Relaxed structures: MoCu3S4

The Cu and Mo atoms of MoCu3S4 were arranged in different patterns on the sites that they share. All patterns used one cell of 16 atoms with 8 of these sites, and the atoms and the lattice relaxed.

MoCu3S4 (Imm2), spin-polarized, relaxed in PBEsol:
{"group": "Imm2", "cell": {"a": 7.332, "b": 7.522, "c": 10.76}, "sites": [["Cu", "2b", 0, 0.5, 0.5081], ["Cu", "2b", 0, 0.5, 0.7431], ["Cu", "8e", 0.2452, 0.2337, 0.2457], ["Mo", "2b", 0, 0.5, 0.2605], ["Mo", "2b", 0, 0.5, 0.9978], ["S", "4c", 0.2335, 0, 0.1178], ["S", "4c", 0.2494, 0.5, 0.1312], ["S", "4d", 0, 0.2537, 0.3778], ["S", "4d", 0, 0.2543, 0.8793]]}

MoCu3S4 (P-42m), relaxed in r2SCAN:
{"group": "P-42m", "cell": {"a": 5.286, "c": 5.42}, "sites": [["Cu", "1d", 0.5, 0.5, 0], ["Cu", "2e", 0, 0.5, 0], ["Mo", "1b", 0.5, 0.5, 0.5], ["S", "4n", 0.2512, 0.2512, 0.2584]]}

MoCu3S4 (P-42m), relaxed in PBEsol:
{"group": "P-42m", "cell": {"a": 5.208, "c": 5.366}, "sites": [["Cu", "1d", 0.5, 0.5, 0], ["Cu", "2e", 0, 0.5, 0], ["Mo", "1b", 0.5, 0.5, 0.5], ["S", "4n", 0.2471, 0.2471, 0.2593]]}

MoCu3S4 (Ima2), unstable to distortion according to a learned potential, relaxed in PBEsol:
{"group": "Ima2", "cell": {"a": 6.733, "b": 7.726, "c": 10.898}, "sites": [["Cu", "4a", 0, 0, 0.0024], ["Cu", "4b", 0.25, 0.1857, 0.2697], ["Cu", "4b", 0.25, 0.2353, 0.0249], ["Mo", "4a", 0, 0, 0.4576], ["S", "4b", 0.25, 0.0044, 0.6096], ["S", "4b", 0.25, 0.5189, 0.636], ["S", "8c", 0.0199, 0.7309, 0.3738]]}
